Relaxed point defects in Au2SnSe3 (Cc)

Each is one defect in a periodic cell, named by the atoms that it adds and removes. Nearby atoms may have rearranged, and its site needn't be the most stable one. Unless it was free, the lattice is the bulk crystal's, which may come from another functional.

One Se vacancy (Au16Se23Sn8, charge -2), relaxed in r2SCAN+rVV10:
47
Lattice="4.038 6.6884 -6.781 4.038 -6.6884 -6.781 -9.7095 6.6884 -6.7914" pbc="T T T"
Se -1.771 5.831 -19.066
Au -1.822 4.538 -16.993
Se -2.162 7.65 -15.682
Au -4.234 4.019 -15.452
Se 0.474 5.538 -15.547
Au 2.475 4.053 -15.354
Se -2.003 3.147 -14.898
Au 1.319 2.106 -13.609
Au -2.182 8.778 -13.533
Sn 2.211 5.729 -12.907
Sn -5.437 5.007 -12.586
Sn 5.443 -0.981 -12.525
Se -2.963 5.594 -12.376
Se 0.926 -0.863 -12.323
Au -0.816 2.76 -11.777
Au -4.568 9.153 -11.835
Se -2.751 1.202 -11.711
Se -6.409 7.489 -11.664
Se 4.526 1.341 -11.62
Se 1.494 3.505 -11.526
Se 0.495 7.634 -11.495
Se -2.288 10.122 -11.479
Au -2.726 4.38 -10.304
Au 0.857 -2.094 -10.238
Au 4.518 4.583 -9.807
Sn -5.216 7.739 -9.364
Sn -2.047 0.875 -9.177
Sn 1.466 7.794 -9.161
Sn 5.056 1.099 -9.081
Se -2.754 7.489 -8.895
Se 0.472 0.791 -8.818
Se 3.653 -0.99 -8.379
Au -4.869 4.001 -8.417
Au 1.959 4.004 -8.415
Se -6.631 5.716 -8.253
Se 0.782 -3.334 -8.083
Se -2.562 3.183 -8.129
Se 0.193 5.722 -8.077
Se 4.213 3.175 -7.812
Au 3.907 -4.251 -6.789
Au 0.503 2.124 -6.795
Sn -5.619 5.677 -5.829
Se 0.696 -1 -5.162
Au 2.147 -3.204 -5.069
Au -1.726 2.627 -5.002
Se 0.602 3.458 -4.693
Se -0.095 0.856 -1.921

One Au vacancy (Au15Se24Sn8, charge -1), loosely relaxed in r2SCAN+rVV10:
47
Lattice="4.038 6.6884 -6.781 4.038 -6.6884 -6.781 -9.7095 6.6884 -6.7914" pbc="T T T"
Se -1.876 5.841 -19.105
Au -1.9 4.603 -17.013
Se -2.185 7.567 -15.67
Au -4.224 4.031 -15.206
Au 2.639 4.033 -15.233
Se 0.847 5.734 -15.006
Se -1.897 3.311 -14.89
Au 1.202 2.132 -13.573
Au -2.228 8.826 -13.604
Sn 1.917 5.6 -12.625
Sn -4.947 5.593 -12.548
Se 0.965 -0.918 -12.372
Se -2.469 5.805 -12.181
Au 5.765 2.647 -11.813
Au -1.121 2.696 -11.807
Au -4.525 9.356 -11.842
Se 3.972 0.937 -11.591
Se -2.883 0.956 -11.612
Se -6.315 7.657 -11.572
Se 0.547 7.652 -11.621
Se -2.205 10.125 -11.491
Se -5.661 3.389 -11.437
Se 1.208 3.426 -11.444
Au 0.932 -2.119 -10.256
Au 4.357 4.594 -10.201
Au -2.613 4.538 -10.097
Sn 5.046 1.087 -9.186
Sn -1.893 1.211 -9.156
Sn 1.586 7.766 -9.221
Sn -5.291 7.722 -9.147
Se 0.595 0.848 -8.934
Se -2.785 7.602 -8.896
Au 2.008 4.034 -8.436
Se -6.528 5.654 -8.253
Se 3.685 -0.961 -8.164
Se 0.186 5.72 -8.218
Se 0.925 -3.386 -8.111
Se 4.338 3.304 -8.075
Se -2.868 3.24 -8.031
Au 4.035 -4.564 -6.799
Au 0.623 2.079 -6.835
Sn -5.57 5.623 -5.882
Sn 1.311 5.574 -5.837
Se 0.368 -0.872 -5.521
Au -1.726 2.694 -5.182
Se 0.606 3.377 -4.703
Se 0.024 0.845 -2.096

One interstitial Se atom (Au16Se25Sn8, charge -2), relaxed in r2SCAN+rVV10:
49
Lattice="4.038 6.6884 -6.781 4.038 -6.6884 -6.781 -9.7095 6.6884 -6.7914" pbc="T T T"
Se -1.778 5.803 -19.101
Au -1.976 4.6 -16.988
Se -2.284 7.52 -15.568
Au -4.301 4.079 -15.262
Se 0.757 5.568 -15.212
Au 2.711 4.064 -15.146
Se -1.985 3.284 -14.854
Au 1.227 2.002 -13.854
Au -5.518 2.155 -13.552
Au -2.371 8.769 -13.477
Sn -4.739 5.787 -12.718
Sn 0.705 5.648 -12.521
Se -1.907 5.664 -12.319
Se 0.901 -0.795 -12.229
Au -4.799 9.308 -11.89
Se 4.127 1.059 -11.684
Au -0.813 2.341 -11.736
Au 6.064 2.607 -11.744
Se 1.47 3.239 -11.721
Se -2.849 0.966 -11.584
Se -6.583 7.595 -11.599
Se 0.207 8.354 -11.625
Se -5.413 3.502 -11.448
Se -2.509 10.156 -11.4
Au -2.157 4.463 -10.232
Au 0.857 -1.841 -9.998
Au 4.65 4.435 -9.985
Sn -5.487 7.754 -9.282
Sn 4.934 0.938 -9.19
Sn -1.89 0.992 -9.118
Se -3.002 7.397 -9.117
Se 0.61 0.93 -8.778
Au 2.062 4.107 -8.518
Au -4.931 3.982 -8.41
Se 0.375 5.911 -8.449
Se 3.492 -1.033 -8.311
Se -6.766 5.65 -8.196
Se -2.596 3.278 -8.127
Se 0.972 -3.443 -8.037
Se 4.241 3.101 -7.947
Au 0.568 2.304 -6.784
Sn 1.421 5.745 -6.022
Sn -5.626 5.542 -5.822
Se 0.786 -1.375 -5.446
Se -1.021 0.1 -5.317
Au -1.87 3.215 -5.133
Se 0.55 3.692 -4.751
Sn -2.27 1.302 -2.8
Se 0.163 1.014 -2.114

One interstitial Se atom (Au16Se25Sn8, charge -1, atomic moments summing to 0.7 μB), loosely relaxed in r2SCAN+rVV10:
49
Lattice="4.038 6.6884 -6.781 4.038 -6.6884 -6.781 -9.7095 6.6884 -6.7914" pbc="T T T"
Se -1.836 5.797 -19.089
Au -2.024 4.577 -16.991
Se -2.292 7.536 -15.583
Se 0.77 5.6 -15.261
Au -4.324 4.009 -15.247
Au 2.727 4.089 -15.139
Se -1.99 3.264 -14.868
Au 1.218 2.114 -13.773
Au -5.516 2.08 -13.51
Au -2.391 8.802 -13.506
Sn -4.765 5.625 -12.732
Sn 0.688 5.792 -12.602
Se -2.042 5.706 -12.317
Se 0.985 -0.856 -12.228
Au -4.772 9.378 -11.92
Au -0.837 2.443 -11.76
Se 4.095 1.073 -11.688
Au 6.041 2.616 -11.741
Se 1.401 3.436 -11.67
Se -2.795 0.961 -11.645
Se -6.434 7.558 -11.639
Se 0.103 8.267 -11.564
Se -5.412 3.422 -11.403
Se -2.472 10.193 -11.409
Au -2.204 4.505 -10.213
Au 0.932 -1.84 -9.963
Au 4.596 4.43 -9.999
Sn -5.437 7.736 -9.263
Sn -1.856 1.011 -9.185
Sn 4.923 0.977 -9.194
Se -2.954 7.45 -9.004
Se 0.653 0.953 -8.892
Au 2.031 4.109 -8.506
Au -4.885 3.987 -8.391
Se 0.349 5.923 -8.431
Se 3.52 -1.05 -8.313
Se -6.73 5.643 -8.205
Se -2.557 3.258 -8.115
Se 0.975 -3.453 -8.018
Se 4.22 3.128 -7.942
Au 0.611 2.234 -6.829
Sn 1.358 5.709 -6.003
Sn -5.542 5.54 -5.854
Se 0.769 -1.399 -5.461
Se -0.97 0.165 -5.339
Au -1.954 3.084 -5.08
Se 0.501 3.608 -4.788
Sn -2.251 1.273 -2.751
Se 0.187 0.97 -2.086

One interstitial Au atom (Au17Se24Sn8, charge +1), loosely relaxed in r2SCAN+rVV10:
49
Lattice="4.038 6.6884 -6.781 4.038 -6.6884 -6.781 -9.7095 6.6884 -6.7914" pbc="T T T"
Se -1.84 5.851 -19.011
Au -1.913 4.633 -16.903
Se -2.269 7.846 -15.848
Au 2.674 2.689 -15.669
Au -4.291 4.043 -15.172
Se 1.202 5.492 -14.985
Se -1.981 3.266 -14.803
Au -1.158 6.046 -14.307
Au -2.256 8.971 -13.673
Au -5.663 2.102 -13.521
Au 1.101 2.009 -13.414
Sn -4.973 5.617 -12.671
Sn 2.006 5.561 -12.51
Se 0.956 -0.839 -12.327
Se -2.507 6.103 -12.136
Au 5.735 2.804 -11.886
Au -4.591 9.412 -11.851
Se 3.98 1.045 -11.652
Au -1.077 2.626 -11.712
Se -6.385 7.695 -11.727
Se 0.62 7.63 -11.608
Se -2.936 0.996 -11.53
Se -2.261 10.156 -11.491
Se -5.664 3.478 -11.447
Se 1.24 3.401 -11.339
Au 0.925 -2.035 -10.232
Au -2.419 4.597 -10.207
Au 4.413 4.631 -10.095
Sn -5.407 7.833 -9.316
Sn 4.888 1.133 -9.212
Sn 1.691 7.89 -9.193
Sn -1.827 1.071 -9.134
Se 0.663 0.872 -8.853
Se -2.946 7.435 -8.775
Au -4.79 4.165 -8.485
Au 2.005 4.126 -8.381
Se 3.602 -0.968 -8.259
Se -6.674 5.762 -8.239
Se 0.254 5.867 -8.199
Se 0.868 -3.29 -8.119
Se -2.52 3.316 -8.064
Se 4.293 3.32 -7.988
Au 0.641 2.14 -6.779
Sn -5.589 5.689 -5.828
Sn 1.34 5.661 -5.811
Se 0.45 -0.907 -5.455
Au -1.663 2.68 -5.021
Se 0.641 3.464 -4.661
Se 0.122 0.906 -2.061

One interstitial Sn atom (Au16Se24Sn9, charge +4), loosely relaxed in r2SCAN+rVV10:
49
Lattice="4.038 6.6884 -6.781 4.038 -6.6884 -6.781 -9.7095 6.6884 -6.7914" pbc="T T T"
Se -1.791 5.879 -18.971
Au -1.906 4.688 -16.832
Se -2.28 7.549 -15.471
Au -4.211 3.984 -15.154
Au 2.655 4.094 -15.208
Se 0.732 5.647 -14.949
Se -1.879 3.243 -14.817
Au 1.347 2.069 -13.718
Au -5.597 2.088 -13.517
Au -2.63 8.954 -13.515
Sn 1.975 5.487 -12.624
Sn -5.033 5.573 -12.6
Au -5 10.094 -12.432
Se -2.361 5.436 -12.264
Se 1.072 -0.801 -12.158
Au -0.945 2.438 -11.872
Au 5.853 2.596 -11.762
Se -6.147 7.811 -11.769
Se -2.825 0.849 -11.717
Se 4.084 0.851 -11.702
Se 1.328 3.263 -11.51
Se -5.587 3.377 -11.372
Sn -1.701 7.766 -11.269
Se -2.568 10.324 -11.343
Au 4.489 4.646 -10.269
Au -2.415 4.328 -10.088
Au 0.998 -2.028 -10.026
Sn 4.952 0.952 -9.265
Sn -5.456 7.759 -9.3
Sn -1.921 0.944 -9.242
Sn 1.626 7.769 -8.952
Se 0.572 0.921 -8.863
Se -2.882 7.273 -8.88
Au 1.88 3.924 -8.409
Au -4.98 4.013 -8.386
Se 4.219 3.224 -8.263
Se -6.784 5.705 -8.314
Se 3.624 -1.08 -8.209
Se 0.191 5.7 -8.19
Se -2.736 3.087 -7.978
Se 0.894 -3.349 -7.931
Au 0.464 2.03 -6.712
Sn -5.419 5.53 -5.97
Sn 1.402 5.394 -5.805
Au -1.597 3.746 -5.627
Se 0.399 -0.76 -5.539
Se -3.135 1.131 -4.747
Se 0.639 3.276 -4.567
Se 0.068 0.892 -2.063

One interstitial Sn atom (Au16Se24Sn9, charge +2), loosely relaxed in r2SCAN+rVV10:
49
Lattice="4.038 6.6884 -6.781 4.038 -6.6884 -6.781 -9.7095 6.6884 -6.7914" pbc="T T T"
Se -1.618 5.855 -18.706
Au -1.794 4.534 -16.683
Se -2.294 7.635 -15.663
Au -4.307 3.924 -15.308
Au 2.512 4.092 -15.135
Se 0.636 5.68 -14.947
Se -2.075 3.109 -14.693
Au 1.257 2.023 -13.578
Au -2.432 8.657 -13.468
Sn -4.925 5.64 -12.677
Sn 1.931 5.541 -12.612
Se -2.416 5.786 -12.455
Au -4.43 10.418 -12.525
Se 1.081 -0.922 -12.253
Se 4.154 0.903 -11.883
Au -0.991 2.518 -11.774
Au 5.814 2.73 -11.768
Se 0.688 7.776 -11.82
Se -2.774 0.809 -11.699
Se -5.971 7.86 -11.636
Se 1.309 3.32 -11.432
Se -5.6 3.503 -11.431
Se -2.203 9.956 -11.355
Au -2.456 4.572 -10.35
Au 0.87 -2.031 -10.086
Au 4.348 4.452 -9.99
Sn 4.937 0.975 -9.365
Sn 1.036 7.712 -9.274
Sn -1.973 0.957 -9.236
Sn -5.3 7.666 -9.111
Se -2.821 7.517 -8.912
Se 0.495 0.776 -8.661
Au 1.784 3.974 -8.509
Au -5.06 3.853 -8.382
Se -0.14 5.573 -8.384
Se -2.687 3.235 -8.267
Se 3.607 -1.073 -8.246
Se -6.751 5.667 -8.204
Se 0.763 -3.427 -8.058
Se 4.04 3.042 -7.982
Au 3.961 -4.494 -6.749
Au 0.356 2.207 -6.704
Sn 1.729 5.747 -6.286
Sn -5.442 5.359 -5.844
Se 0.486 -1.155 -5.396
Au -1.998 3.198 -5.44
Se 0.481 3.868 -4.839
Sn 1.029 1.239 -4.052
Se -0.692 0.412 -1.501

One interstitial Sn atom (Au16Se24Sn9, charge +3, atomic moments summing to 0.7 μB), loosely relaxed in r2SCAN+rVV10:
49
Lattice="4.038 6.6884 -6.781 4.038 -6.6884 -6.781 -9.7095 6.6884 -6.7914" pbc="T T T"
Se -1.803 5.871 -18.988
Au -1.929 4.671 -16.857
Se -2.28 7.542 -15.437
Au -4.255 3.998 -15.193
Au 2.645 4.009 -15.205
Se 0.764 5.612 -14.946
Se -1.93 3.244 -14.835
Au 1.287 2.082 -13.608
Au -5.601 2.081 -13.533
Au -2.588 8.968 -13.491
Sn 2.074 5.521 -12.645
Sn -5.012 5.554 -12.597
Au -4.998 10.051 -12.421
Se -2.39 5.379 -12.266
Se 1.064 -0.788 -12.148
Au -0.943 2.577 -11.832
Au 5.828 2.559 -11.78
Se -6.137 7.786 -11.756
Se 4.06 0.825 -11.691
Se -2.798 0.948 -11.728
Se 1.355 3.358 -11.456
Se -5.622 3.361 -11.388
Se -2.568 10.423 -11.394
Sn -1.663 7.751 -11.189
Au 4.515 4.635 -10.278
Au -2.486 4.33 -10.062
Au 0.966 -2.044 -10.039
Sn 4.963 0.961 -9.258
Sn -5.478 7.745 -9.275
Sn -1.942 0.945 -9.24
Sn 1.661 7.741 -9.061
Se 0.554 0.913 -8.876
Se -3.002 7.246 -8.714
Au 1.862 3.929 -8.416
Au -4.984 4.014 -8.386
Se 4.204 3.23 -8.262
Se -6.809 5.69 -8.293
Se 3.604 -1.05 -8.193
Se 0.181 5.724 -8.233
Se 0.902 -3.419 -7.977
Se -2.743 3.08 -7.951
Au 0.47 2.016 -6.72
Sn -5.441 5.595 -5.974
Sn 1.396 5.401 -5.843
Se 0.52 -0.827 -5.588
Au -1.578 3.771 -5.613
Se -2.979 1.122 -4.844
Se 0.664 3.28 -4.588
Se 0.098 0.877 -2.074

Se in place of one Au atom (Au15Se25Sn8, charge +1), loosely relaxed in r2SCAN+rVV10:
48
Lattice="4.038 6.6884 -6.781 4.038 -6.6884 -6.781 -9.7095 6.6884 -6.7914" pbc="T T T"
Se -1.856 5.886 -19.189
Au -1.886 4.73 -17.053
Se -2.162 7.163 -15.617
Au 2.548 3.908 -15.329
Au -4.305 4.018 -15.286
Se -1.946 3.393 -14.953
Se 0.833 5.7 -14.969
Au 1.163 2.079 -13.572
Au -2.07 8.394 -13.396
Sn -5.072 5.644 -12.61
Sn 1.959 5.588 -12.612
Se -2.531 5.913 -12.356
Se 0.998 -0.847 -12.263
Au -1.124 2.662 -11.799
Au 5.886 2.653 -11.779
Au -4.604 9.403 -11.823
Se 0.576 7.652 -11.657
Se -2.861 0.902 -11.634
Se 4.035 1.009 -11.609
Se -5.518 3.353 -11.552
Se -6.401 7.696 -11.595
Se 1.193 3.417 -11.459
Se -2.279 10.046 -11.386
Au 0.925 -2.09 -10.178
Au 4.43 4.581 -10.215
Au -2.512 4.711 -10.178
Sn -1.887 1.036 -9.251
Sn 5.084 1.058 -9.209
Sn -5.367 7.796 -9.165
Sn 1.594 7.807 -9.236
Se 0.591 0.906 -8.896
Se -2.884 7.494 -8.871
Au 2.123 3.976 -8.463
Se 0.299 5.679 -8.269
Se 3.626 -0.94 -8.224
Se 0.85 -3.403 -8.067
Se -2.658 3.298 -8.107
Se 4.468 3.284 -8.071
Se -6.888 5.993 -8.107
Se -5.1 3.546 -8.024
Au 4.069 -4.595 -6.899
Au 0.528 2.178 -6.838
Sn -5.506 5.481 -5.924
Sn 1.315 5.62 -5.851
Se 0.41 -0.914 -5.558
Au -1.746 2.755 -5.122
Se 0.6 3.444 -4.693
Se 0.039 0.869 -2.221

Se in place of one Au atom (Au15Se25Sn8, charge -1), relaxed in r2SCAN+rVV10:
48
Lattice="4.038 6.6884 -6.781 4.038 -6.6884 -6.781 -9.7095 6.6884 -6.7914" pbc="T T T"
Se -1.934 5.709 -18.952
Au -2.142 4.598 -16.804
Se -2.135 7.558 -15.558
Au 2.673 3.923 -15.286
Se 0.904 5.694 -15.091
Au -4.325 3.856 -15.005
Se -1.812 3.344 -14.71
Au -2.22 8.943 -13.562
Au 1.26 2.107 -13.531
Sn 1.866 5.594 -12.678
Sn -1.61 -0.936 -12.528
Sn -4.949 5.6 -12.528
Se 0.901 -0.862 -12.309
Se -2.465 5.891 -12.21
Au -1.135 2.771 -11.808
Au -4.693 9.566 -11.798
Au 5.86 2.596 -11.701
Se 0.43 7.618 -11.706
Se 4.002 0.959 -11.571
Se -2.976 1.105 -11.55
Se -6.307 7.683 -11.524
Se -2.323 10.218 -11.451
Se -5.621 3.425 -11.366
Se 1.21 3.44 -11.429
Au 4.37 4.639 -10.326
Au 0.928 -2.124 -10.227
Au -2.494 4.667 -10.102
Sn 1.559 7.715 -9.322
Sn 5.102 1.141 -9.159
Sn -1.834 1.199 -9.175
Sn -5.219 7.857 -9.13
Se 0.66 0.889 -8.949
Se -2.725 7.597 -8.872
Au -5.014 3.914 -8.826
Au 2.01 3.965 -8.455
Se 3.758 -0.893 -8.168
Se 4.39 3.403 -8.17
Se 0.224 5.688 -8.201
Se -6.585 5.816 -8.153
Se 0.997 -3.45 -8.119
Se -2.683 3.329 -7.994
Se 4.266 -4.931 -7.256
Au 0.618 2.053 -6.809
Sn 1.265 5.556 -5.779
Se 0.335 -0.916 -5.714
Au -1.799 2.638 -5.139
Se 0.524 3.336 -4.682
Se 0.033 0.57 -2.529

Se in place of one Au atom (Au15Se25Sn8, charge -3), loosely relaxed in r2SCAN+rVV10:
48
Lattice="4.038 6.6884 -6.781 4.038 -6.6884 -6.781 -9.7095 6.6884 -6.7914" pbc="T T T"
Se -2.134 5.988 -19.043
Au -1.974 4.561 -17.094
Se -2.298 7.595 -15.553
Au 2.749 3.93 -15.198
Au -4.238 4.16 -15.09
Se 0.925 5.636 -15.105
Se -1.856 3.394 -14.926
Au 1.002 2.118 -13.694
Au -2.148 8.86 -13.465
Sn -4.73 5.404 -12.652
Sn 1.792 5.655 -12.63
Sn -1.402 -1.08 -12.413
Sn 5.042 -0.941 -12.346
Se 1.087 -0.9 -12.171
Se -2.279 5.742 -12.115
Se -6.111 7.515 -11.868
Au -1.148 2.797 -11.791
Au -4.456 9.329 -11.81
Se 0.426 7.625 -11.691
Se -2.858 0.993 -11.554
Se 1.244 3.389 -11.562
Se 4.038 1.347 -11.476
Se -5.713 3.346 -11.527
Se -2.17 10.1 -11.291
Au 1.109 -2.181 -10.091
Au 4.294 4.797 -10.119
Au -2.571 4.556 -10.009
Sn 2.054 7.406 -9.159
Sn -5.83 7.674 -9.183
Sn -1.845 1.146 -9.138
Sn 4.915 1.245 -9.056
Au -5.125 3.558 -8.996
Se -3.246 7.473 -8.922
Se 0.643 0.925 -8.843
Se 3.607 -0.887 -8.289
Au 1.944 4.236 -8.285
Se 0.975 -3.66 -8.101
Se 4.283 3.515 -7.994
Se 0.016 5.774 -7.974
Se -2.769 3.206 -7.94
Se -6.573 5.463 -7.911
Se 4.44 -4.95 -7.568
Au 0.642 2.171 -6.751
Se 0.288 -0.939 -5.645
Au 1.595 -3.368 -5.411
Au -1.661 2.454 -4.871
Se 0.631 3.333 -4.552
Se 1.107 0.836 -2.826

Se in place of one Au atom (Au15Se25Sn8, charge -2, atomic moments summing to 0.7 μB), relaxed in r2SCAN+rVV10:
48
Lattice="4.038 6.6884 -6.781 4.038 -6.6884 -6.781 -9.7095 6.6884 -6.7914" pbc="T T T"
Se -2.109 5.846 -18.927
Au -2.083 4.516 -16.911
Se -2.118 7.607 -15.544
Au 2.731 4.075 -15.19
Au -4.42 3.818 -15.074
Se 0.864 5.712 -15.063
Se -1.915 3.274 -14.799
Au 1.234 2.175 -13.6
Au -2.174 8.917 -13.486
Sn -4.904 5.549 -12.614
Sn 1.72 5.762 -12.585
Sn -1.533 -0.988 -12.517
Sn 5.099 -1.106 -12.413
Se 0.969 -0.858 -12.331
Se -2.435 5.821 -12.235
Au -1.138 2.732 -11.787
Au 5.84 2.682 -11.799
Au -4.556 9.398 -11.816
Se 0.307 7.704 -11.695
Se -2.944 1.042 -11.567
Se -6.249 7.615 -11.579
Se 3.933 1.125 -11.512
Se -5.606 3.378 -11.489
Se 1.176 3.489 -11.49
Se -2.27 10.214 -11.363
Au 4.328 4.573 -10.281
Au 0.991 -2.026 -10.193
Au -2.551 4.626 -10.11
Sn -1.881 1.193 -9.155
Sn 5.113 1.187 -9.155
Sn -5.271 7.751 -9.128
Sn 1.915 7.785 -9.068
Se 0.617 0.934 -8.914
Au -5.11 3.752 -8.927
Se -2.771 7.568 -8.885
Au 2.069 4.086 -8.357
Se 3.751 -0.875 -8.223
Se 1.021 -3.272 -8.053
Se 4.41 3.406 -8.082
Se -6.588 5.718 -8.109
Se 0.232 5.707 -8.095
Se -2.723 3.322 -8.002
Se 4.241 -5.12 -7.574
Au 0.58 2.132 -6.799
Se 0.223 -0.939 -5.68
Au -1.824 2.565 -4.95
Se 0.517 3.249 -4.59
Se 0.476 0.55 -2.98

Au in place of one Se atom (Au17Se23Sn8, charge +1), loosely relaxed in r2SCAN+rVV10:
48
Lattice="4.038 6.6884 -6.781 4.038 -6.6884 -6.781 -9.7095 6.6884 -6.7914" pbc="T T T"
Se -1.742 5.804 -19.051
Au -1.82 4.483 -17.022
Se -2.093 7.794 -15.821
Au -4.247 3.996 -15.429
Au 2.546 3.976 -15.18
Se 0.753 5.682 -14.971
Se -1.968 3.199 -14.891
Au 1.25 1.947 -13.613
Au -2.141 8.785 -13.585
Sn -5.373 5.14 -12.551
Sn 1.943 5.452 -12.624
Sn 5.452 -0.951 -12.53
Se -2.877 5.603 -12.462
Se 0.931 -0.876 -12.339
Au -4.547 9.141 -11.869
Au -1.021 2.605 -11.84
Se 4.358 1.3 -11.676
Se -2.889 0.989 -11.581
Se -6.408 7.498 -11.638
Se 0.637 7.574 -11.608
Se 1.311 3.249 -11.469
Se -2.253 9.992 -11.424
Au -5.72 3.057 -10.761
Au -2.714 4.412 -10.358
Au 0.948 -2.111 -10.259
Au 4.39 4.714 -10.012
Sn -5.258 7.726 -9.282
Sn -1.867 1.025 -9.158
Sn 5.041 1.133 -9.179
Sn 1.623 7.711 -9.19
Se -2.768 7.467 -8.971
Se 0.607 0.751 -8.828
Se 3.698 -0.962 -8.356
Au 2.075 4.055 -8.359
Au -4.767 4.123 -8.342
Se 0.857 -3.415 -8.163
Se -6.651 5.727 -8.179
Se -2.441 3.313 -8.134
Se 0.258 5.726 -8.124
Se 4.381 3.305 -7.957
Au 0.611 2.149 -6.838
Au 3.904 -4.257 -6.662
Sn -5.614 5.554 -5.754
Au 1.762 -3.021 -5.49
Se 0.396 -0.775 -5.367
Au -1.632 2.622 -5.05
Se 0.667 3.476 -4.717
Se 0.046 0.951 -1.857

Au in place of one Se atom (Au17Se23Sn8, charge -1), loosely relaxed in r2SCAN+rVV10:
48
Lattice="4.038 6.6884 -6.781 4.038 -6.6884 -6.781 -9.7095 6.6884 -6.7914" pbc="T T T"
Se -1.115 5.905 -18.976
Au -1.474 4.54 -16.979
Se -2.352 7.363 -15.724
Au -4.295 3.988 -15.28
Au 2.576 4.119 -15.192
Se 0.918 5.965 -15.154
Se -1.986 3.2 -14.956
Au -2.24 8.704 -13.713
Au -5.641 1.995 -13.588
Au 1.114 2.106 -13.546
Sn -4.817 5.396 -12.717
Sn 1.895 5.603 -12.726
Sn -2.24 -1.026 -12.467
Se 0.298 -0.628 -12.17
Se -2.329 5.627 -12.225
Au 5.823 2.598 -11.863
Au -4.441 8.97 -11.783
Se 3.977 0.941 -11.665
Se -6.318 7.389 -11.687
Au -3.513 1.212 -11.571
Au -1.518 3.087 -11.602
Se 0.602 7.678 -11.65
Se -2.195 9.915 -11.559
Se 1.042 3.471 -11.518
Se -5.572 3.273 -11.427
Au 0.683 -2.115 -10.286
Au 4.344 4.522 -10.303
Au -2.494 5.017 -9.782
Sn -1.696 1.449 -9.471
Sn 4.874 1.013 -9.24
Sn -5.37 7.63 -9.241
Sn 1.517 7.685 -9.21
Se -2.86 7.609 -8.885
Se 0.746 1.031 -8.82
Au 2.029 4.005 -8.402
Au -4.725 4.047 -8.255
Se -6.682 5.547 -8.342
Se 0.86 -3.426 -8.158
Se 3.557 -1.055 -8.217
Se 0.187 5.672 -8.214
Se 4.376 3.289 -8.142
Se -2.425 3.355 -7.831
Au 0.703 2.136 -6.652
Sn 1.665 5.61 -5.851
Se 0.347 -0.884 -5.575
Au -1.672 2.768 -5.035
Se 0.645 3.497 -4.563
Se -0.022 0.792 -2.131

Au in place of one Se atom (Au17Se23Sn8, charge -2, atomic moments summing to 0.7 μB), loosely relaxed in r2SCAN+rVV10:
48
Lattice="4.038 6.6884 -6.781 4.038 -6.6884 -6.781 -9.7095 6.6884 -6.7914" pbc="T T T"
Se -1.085 5.835 -18.868
Au -1.425 4.524 -16.856
Se -2.493 7.33 -15.651
Au -4.404 3.988 -15.278
Au 2.542 4.107 -15.231
Se 0.859 5.921 -15.104
Se -2.112 3.146 -14.915
Au -2.244 8.753 -13.707
Au 0.986 2.162 -13.558
Au -5.631 1.913 -13.541
Sn -4.778 5.355 -12.77
Sn 1.907 5.625 -12.703
Sn -1.791 -0.911 -12.586
Se 0.799 -0.746 -12.18
Se -2.29 5.591 -12.206
Au 5.858 2.576 -11.803
Se -6.192 7.493 -11.815
Au -4.31 9.098 -11.772
Se 3.946 0.982 -11.655
Au -1.531 2.98 -11.665
Se 0.68 7.776 -11.69
Au -3.444 1.037 -11.615
Se -2.033 10.034 -11.584
Se 1.033 3.494 -11.506
Se -5.524 3.237 -11.431
Au 4.331 4.511 -10.298
Au 0.88 -2.091 -10.162
Au -2.437 4.966 -9.793
Sn -1.831 1.46 -9.435
Sn -5.5 7.624 -9.303
Sn 4.738 1.001 -9.213
Sn 1.424 7.67 -9.201
Se -3.009 7.614 -8.871
Se 0.615 1.027 -8.815
Au 1.914 4.052 -8.459
Se -6.785 5.541 -8.431
Au -4.795 4.104 -8.327
Se 0.021 5.668 -8.348
Se 3.419 -1.083 -8.236
Se 0.783 -3.476 -8.068
Se 4.247 3.295 -8.131
Se -2.531 3.35 -7.797
Au 0.682 2.168 -6.665
Sn 1.735 5.72 -5.952
Se 0.369 -0.899 -5.577
Au -1.515 2.792 -4.914
Se 0.822 3.538 -4.574
Se -0.112 0.735 -2.088

Au in place of one Sn atom (Au17Se24Sn7, charge -3), loosely relaxed in r2SCAN+rVV10:
48
Lattice="4.038 6.6884 -6.781 4.038 -6.6884 -6.781 -9.7095 6.6884 -6.7914" pbc="T T T"
Se -1.878 5.868 -19.074
Au -1.945 4.616 -16.992
Se -2.35 7.425 -15.586
Au 2.567 3.99 -15.234
Au -4.258 4.239 -15.034
Se -2.008 3.252 -14.917
Se 0.779 5.687 -14.943
Au 1.036 2.134 -13.593
Au -5.66 2.203 -13.563
Au -2.289 8.795 -13.591
Sn 1.872 5.557 -12.528
Se 0.997 -0.936 -12.356
Au -4.161 6.417 -12.203
Au -1.395 2.897 -12.089
Se -1.909 5.52 -12.051
Au -4.547 9.493 -11.863
Se -6.259 7.66 -11.8
Au 5.834 2.551 -11.74
Se -5.823 3.799 -11.673
Se -2.843 0.924 -11.586
Se 3.955 0.976 -11.577
Se 0.573 7.671 -11.527
Se -2.185 10.155 -11.519
Se 1.167 3.354 -11.447
Au 4.388 4.584 -10.263
Au 0.946 -2.088 -10.199
Au -2.323 4.526 -9.863
Au -4.875 3.054 -9.533
Sn -5.449 7.719 -9.346
Sn 4.835 0.91 -9.071
Sn -1.932 1.085 -9.131
Sn 1.622 7.793 -9.127
Se 0.558 0.884 -8.952
Se -2.943 7.596 -8.908
Au 2.053 4.113 -8.444
Se 3.472 -1.027 -8.253
Se -6.621 5.681 -8.222
Se 0.186 5.727 -8.179
Se 0.858 -3.368 -8.051
Se 4.353 3.296 -8.138
Se -2.924 3.1 -7.911
Au 0.611 2.147 -6.862
Sn -5.534 5.645 -5.901
Sn 1.298 5.643 -5.782
Se 0.319 -0.802 -5.548
Au -1.631 2.635 -4.963
Se 0.701 3.374 -4.71
Se 0.03 0.766 -1.976
